Relaxed structures: Pnma NdRhO3(100) on F-43m AlP(110)

1 cell of NdRhO3(100) on 2 of AlP(110), with [001] along [001]; the film is strained by +2.3% and −0.5% in the plane and −1.6% along its normal. The learned potential PET-MAD placed the film on the substrate, for up to three pairs of terminations. DFT then relaxed up to 6 Å on each side of the interface, with the rest of the substrate held and the rest of the film rigid, and the same atoms of each slab alone.

The interface (20 Al, 16 Nd, 48 O, 20 P and 16 Rh atoms), relaxed in r2SCAN+rVV10:
120
Lattice="0 5.4636 0 -7.7267 0 0 0 0 56" pbc="T T F"
P -3.868 1.223 7.434
P -0.005 1.223 7.434
Al -5.799 2.326 8.042
Al -1.936 2.326 8.042
Al -3.864 0.003 9.457
Al -0.001 0.003 9.457
P -5.797 4.099 9.551
P -1.934 4.099 9.551
P -3.863 1.342 11.45
P 0 1.342 11.45
Al -5.794 2.717 11.489
Al -1.93 2.717 11.489
Al -3.863 0 13.396
Al 0 0 13.396
P -5.795 4.098 13.396
P -1.932 4.098 13.396
P -3.863 1.366 15.328
P 0 1.366 15.328
Al -5.795 2.732 15.328
Al -1.932 2.732 15.328
Al -3.863 0 17.26
Al 0 0 17.26
P -5.795 4.098 17.26
P -1.932 4.098 17.26
P -3.863 1.366 19.192
P 0 1.366 19.192
Al -5.795 2.732 19.192
Al -1.932 2.732 19.192
P -5.801 4.088 21.149
Al -3.86 5.443 21.102
Al -0.008 5.451 21.114
P -1.93 4.074 21.153
P -3.899 1.367 23
P -0.041 1.365 23.038
Al -5.843 2.696 23.084
Al -1.986 2.727 23.125
Al -3.743 0.003 24.895
Al -7.349 5.415 24.869
P -1.787 4.148 25.034
P -5.604 3.921 25.093
O -6.566 0.988 26.152
O -3.181 1.006 26.254
Nd -0.886 2.099 26.995
Rh -6.509 4.709 27.264
Rh -2.718 4.746 27.305
O -0.768 5.298 27.48
Nd -4.798 1.916 27.734
O -4.618 4.251 27.721
O -7.005 3.014 28.417
O -2.299 3.064 28.474
O -6.305 0.318 29.103
O -3.113 0.345 29.086
Nd -0.802 4.634 29.791
O -4.687 2.539 30.027
Rh -6.634 1.997 30.205
Rh -2.74 2.003 30.202
O -0.826 1.409 30.374
Nd -4.682 4.807 30.526
O -7.017 3.7 31.325
O -2.353 3.7 31.327
O -6.249 0.997 31.929
O -3.117 0.952 31.917
Nd -0.838 2.12 32.656
O -4.701 4.188 32.867
Rh -6.62 4.748 33.047
Rh -2.756 4.75 33.048
O -0.809 5.311 33.235
Nd -4.68 1.914 33.438
O -6.987 3.032 34.165
O -2.39 3.085 34.187
O -3.126 0.306 34.796
O -6.257 0.351 34.777
Nd -0.813 4.644 35.523
O -4.673 2.577 35.728
Rh -6.618 2.014 35.913
Rh -2.756 2.017 35.912
O -0.838 1.454 36.099
Nd -4.697 4.847 36.303
O -6.984 3.681 37.048
O -2.389 3.734 37.032
O -3.117 0.952 37.647
O -6.249 0.997 37.659
Nd -0.838 2.12 38.386
O -4.701 4.188 38.597
Rh -6.62 4.748 38.777
Rh -2.756 4.75 38.778
O -0.809 5.311 38.965
Nd -4.68 1.914 39.168
O -6.987 3.032 39.895
O -2.39 3.085 39.917
O -3.126 0.306 40.526
O -6.257 0.351 40.507
Nd -0.813 4.644 41.252
O -4.673 2.577 41.458
Rh -6.618 2.014 41.643
Rh -2.756 2.017 41.642
O -0.838 1.454 41.829
Nd -4.697 4.847 42.033
O -6.984 3.681 42.778
O -2.389 3.734 42.762
O -6.249 0.997 43.389
O -3.117 0.952 43.377
Nd -0.819 2.084 44.139
O -4.678 4.197 44.382
Rh -6.615 4.76 44.579
Rh -2.74 4.756 44.579
Nd -4.677 1.878 44.948
O -0.814 5.303 44.857
O -6.934 3.036 45.597
O -2.428 3.03 45.599
O -6.253 0.355 46.318
O -3.105 0.355 46.319
O -4.681 2.535 47.3
Nd -0.817 4.702 47.253
Rh -6.699 2.173 47.393
Rh -2.658 2.175 47.395
O -0.816 1.626 47.697
Nd -4.681 4.756 47.861
O -6.758 3.813 48.474
O -2.603 3.816 48.474

The strained slab of Pnma NdRhO3(100) alone (16 Nd, 48 O and 16 Rh atoms), relaxed in r2SCAN+rVV10:
80
Lattice="0 5.4636 0 -7.7267 0 0 0 0 35.84" pbc="T T F"
O -6.462 1.2 6.902
O -2.926 1.199 6.901
Nd -0.83 2.138 7.476
O -4.694 4.373 7.652
Rh -6.544 4.991 7.933
Rh -2.843 4.989 7.93
O -0.831 0.008 8.14
Nd -4.694 2.075 8.129
O -7.034 3.14 9.023
O -2.354 3.138 9.023
O -6.29 0.302 9.734
O -3.101 0.298 9.729
Nd -0.832 4.63 10.358
O -4.691 2.623 10.467
Rh -6.629 2.041 10.722
Rh -2.755 2.033 10.718
O -0.828 1.444 10.955
Nd -4.695 4.84 11.186
O -7.015 3.705 11.903
O -2.378 3.697 11.903
O -6.253 1.016 12.506
O -3.12 0.971 12.494
Nd -0.841 2.139 13.233
O -4.704 4.207 13.444
Rh -6.623 4.767 13.624
Rh -2.759 4.769 13.625
O -0.812 5.33 13.812
Nd -4.683 1.933 14.015
O -6.991 3.051 14.742
O -2.393 3.104 14.764
O -3.129 0.325 15.373
O -6.26 0.37 15.354
Nd -0.817 4.663 16.099
O -4.676 2.596 16.305
Rh -6.622 2.032 16.49
Rh -2.759 2.035 16.489
O -0.841 1.473 16.676
Nd -4.7 4.866 16.88
O -6.988 3.7 17.625
O -2.392 3.753 17.609
O -6.253 1.016 18.235
O -3.12 0.971 18.224
Nd -0.841 2.139 18.962
O -4.704 4.207 19.174
Rh -6.623 4.767 19.354
Rh -2.759 4.769 19.355
O -0.812 5.33 19.542
Nd -4.683 1.933 19.745
O -6.991 3.051 20.472
O -2.393 3.104 20.494
O -3.129 0.325 21.102
O -6.26 0.37 21.084
Nd -0.817 4.663 21.829
O -4.676 2.596 22.034
Rh -6.622 2.032 22.22
Rh -2.759 2.035 22.219
O -0.841 1.473 22.406
Nd -4.7 4.866 22.61
O -2.392 3.753 23.339
O -6.988 3.7 23.354
O -6.253 1.016 23.965
O -3.12 0.971 23.954
Nd -0.822 2.102 24.716
O -4.681 4.216 24.959
Rh -6.618 4.779 25.156
Rh -2.743 4.774 25.156
O -0.817 5.322 25.434
Nd -4.68 1.896 25.525
O -2.431 3.049 26.176
O -6.937 3.055 26.174
O -6.256 0.374 26.895
O -3.108 0.373 26.896
Nd -0.82 4.721 27.83
O -4.684 2.554 27.877
Rh -6.703 2.191 27.97
Rh -2.661 2.193 27.971
O -0.819 1.645 28.274
Nd -4.684 4.775 28.437
O -6.761 3.832 29.05
O -2.606 3.835 29.051

The interface (20 Al, 16 Nd, 48 O, 20 P and 16 Rh atoms), relaxed in r2SCAN+rVV10:
120
Lattice="0 5.4636 0 -7.7267 0 0 0 0 56" pbc="T T F"
P -3.868 1.223 7.346
P -0.005 1.223 7.346
Al -5.799 2.326 7.954
Al -1.936 2.326 7.954
Al -3.864 0.003 9.368
Al -0.001 0.003 9.368
P -5.797 4.099 9.463
P -1.934 4.099 9.463
P -3.863 1.342 11.361
P 0 1.342 11.361
Al -5.794 2.717 11.4
Al -1.93 2.717 11.4
Al -3.863 0 13.308
Al 0 0 13.308
P -5.795 4.098 13.308
P -1.932 4.098 13.308
P -3.863 1.366 15.24
P 0 1.366 15.24
Al -5.795 2.732 15.24
Al -1.932 2.732 15.24
Al -3.863 0 17.171
Al 0 0 17.171
P -5.795 4.098 17.171
P -1.932 4.098 17.171
P -3.863 1.366 19.103
P 0 1.366 19.103
Al -5.795 2.732 19.103
Al -1.932 2.732 19.103
P -1.933 4.102 21.02
Al -7.708 5.435 20.995
P -5.784 4.07 21.083
Al -3.871 5.462 21.05
P -0.006 1.337 22.898
Al -1.928 2.697 22.919
P -3.871 1.37 22.994
Al -5.809 2.681 23.034
P -1.85 4.243 24.728
Al -7.428 5.373 24.739
Al -3.89 0.009 24.915
P -5.597 3.861 25.095
O -6.64 1.009 25.848
O -2.126 3.407 26.151
O -3.96 0.473 26.643
Nd -0.094 2.421 27.243
Rh -5.904 5.181 27.205
Rh -2.002 5.284 27.197
O -0.084 4.673 27.611
Nd -3.838 2.595 27.778
O -1.715 1.418 28.442
O -6.229 1.316 28.526
O -5.384 4.001 28.967
O -2.362 3.963 29.173
Nd -0.118 5.183 29.88
O -3.932 1.708 29.994
Rh -5.833 2.33 30.237
Rh -2.028 2.328 30.288
O -0.06 2.931 30.393
Nd -3.93 4.926 30.66
O -6.254 0.641 31.376
O -1.618 0.6 31.413
O -5.491 3.33 32.013
O -2.358 3.375 32.001
Nd -0.079 2.207 32.74
O -3.942 0.139 32.951
Rh -5.861 5.042 33.131
Rh -1.997 5.04 33.132
O -0.05 4.479 33.32
Nd -3.921 2.413 33.523
O -6.229 1.295 34.249
O -1.631 1.242 34.271
O -5.498 3.976 34.862
O -2.367 4.021 34.88
Nd -0.055 5.146 35.607
O -3.914 1.75 35.812
Rh -5.86 2.313 35.998
Rh -1.997 2.31 35.997
O -0.079 2.873 36.184
Nd -3.938 4.944 36.388
O -6.226 0.646 37.132
O -1.63 0.593 37.117
O -5.491 3.33 37.743
O -2.358 3.375 37.731
Nd -0.079 2.207 38.47
O -3.942 0.139 38.681
Rh -5.861 5.042 38.861
Rh -1.997 5.04 38.862
O -0.05 4.479 39.05
Nd -3.921 2.413 39.253
O -1.631 1.242 40.001
O -6.229 1.295 39.979
O -5.498 3.976 40.592
O -2.367 4.021 40.61
Nd -0.055 5.146 41.337
O -3.914 1.75 41.542
Rh -5.86 2.313 41.728
Rh -1.997 2.31 41.726
O -0.079 2.873 41.913
Nd -3.938 4.944 42.118
O -1.63 0.593 42.847
O -6.226 0.646 42.862
O -5.491 3.33 43.473
O -2.358 3.375 43.461
Nd -0.032 2.195 44.266
O -3.939 0.117 44.454
Rh -5.893 5.032 44.622
Rh -1.98 5.023 44.666
Nd -3.883 2.386 44.979
O -0.066 4.453 44.976
O -1.703 1.299 45.698
O -6.35 1.131 45.925
O -5.271 3.944 46.149
O -2.319 4.014 46.441
Rh -6.053 2.649 47.404
Nd -0.125 5.146 47.414
O -4.062 1.966 47.45
Rh -2.02 2.196 47.473
O -0.157 2.584 47.884
Nd -3.973 5.111 47.86
O -1.914 0.556 48.584
O -5.983 4.272 48.616

The strained slab of Pnma NdRhO3(100) alone (16 Nd, 48 O and 16 Rh atoms), relaxed in r2SCAN+rVV10:
80
Lattice="0 5.4636 0 -7.7267 0 0 0 0 35.84" pbc="T T F"
O -5.763 1.561 6.867
O -2.113 3.22 6.869
O -3.842 5.322 7.485
Nd -0.041 2.354 7.652
Rh -2.008 4.88 7.946
Nd -3.887 2.353 8.042
Rh -5.657 5.346 8.021
O -7.667 4.581 8.095
O -1.659 1.242 8.987
O -6.479 1.139 9.293
O -5.309 3.827 9.473
O -2.283 4.046 9.722
O -3.918 1.656 10.414
Nd -0.134 5.098 10.444
Rh -2.009 2.284 10.718
Rh -5.819 2.267 10.757
O -0.046 2.854 10.95
Nd -3.972 4.89 11.145
O -6.252 0.595 11.908
O -1.641 0.64 11.907
O -5.489 3.314 12.507
O -2.357 3.359 12.495
Nd -0.078 2.191 13.234
O -3.94 0.123 13.445
Rh -5.86 5.026 13.625
Rh -1.996 5.024 13.626
O -0.049 4.463 13.813
Nd -3.92 2.397 14.017
O -6.227 1.279 14.743
O -1.63 1.226 14.765
O -5.497 3.96 15.356
O -2.366 4.005 15.374
Nd -0.053 5.13 16.101
O -3.913 1.734 16.306
Rh -5.858 2.297 16.492
Rh -1.995 2.294 16.491
O -0.077 2.856 16.677
Nd -3.937 4.927 16.882
O -6.224 0.63 17.626
O -1.629 0.577 17.611
O -5.489 3.314 18.237
O -2.357 3.359 18.225
Nd -0.078 2.191 18.964
O -3.94 0.123 19.175
Rh -5.86 5.026 19.355
Rh -1.996 5.024 19.356
O -0.049 4.463 19.543
Nd -3.92 2.397 19.747
O -1.63 1.226 20.495
O -6.227 1.279 20.473
O -5.497 3.96 21.086
O -2.366 4.005 21.104
Nd -0.053 5.13 21.831
O -3.913 1.734 22.036
Rh -5.858 2.297 22.222
Rh -1.995 2.294 22.22
O -0.077 2.856 22.407
Nd -3.937 4.927 22.612
O -1.629 0.577 23.34
O -6.224 0.63 23.356
O -5.489 3.314 23.967
O -2.357 3.359 23.955
Nd -0.031 2.179 24.759
O -3.937 0.101 24.948
Rh -5.892 5.015 25.116
Rh -1.979 5.007 25.16
Nd -3.881 2.37 25.473
O -0.065 4.436 25.47
O -1.702 1.283 26.192
O -6.349 1.115 26.419
O -5.27 3.928 26.643
O -2.317 3.998 26.935
O -4.06 1.95 27.944
Rh -6.051 2.633 27.898
Nd -0.123 5.13 27.908
Rh -2.019 2.18 27.967
O -0.156 2.568 28.378
Nd -3.971 5.095 28.354
O -1.913 0.54 29.078
O -5.982 4.255 29.11
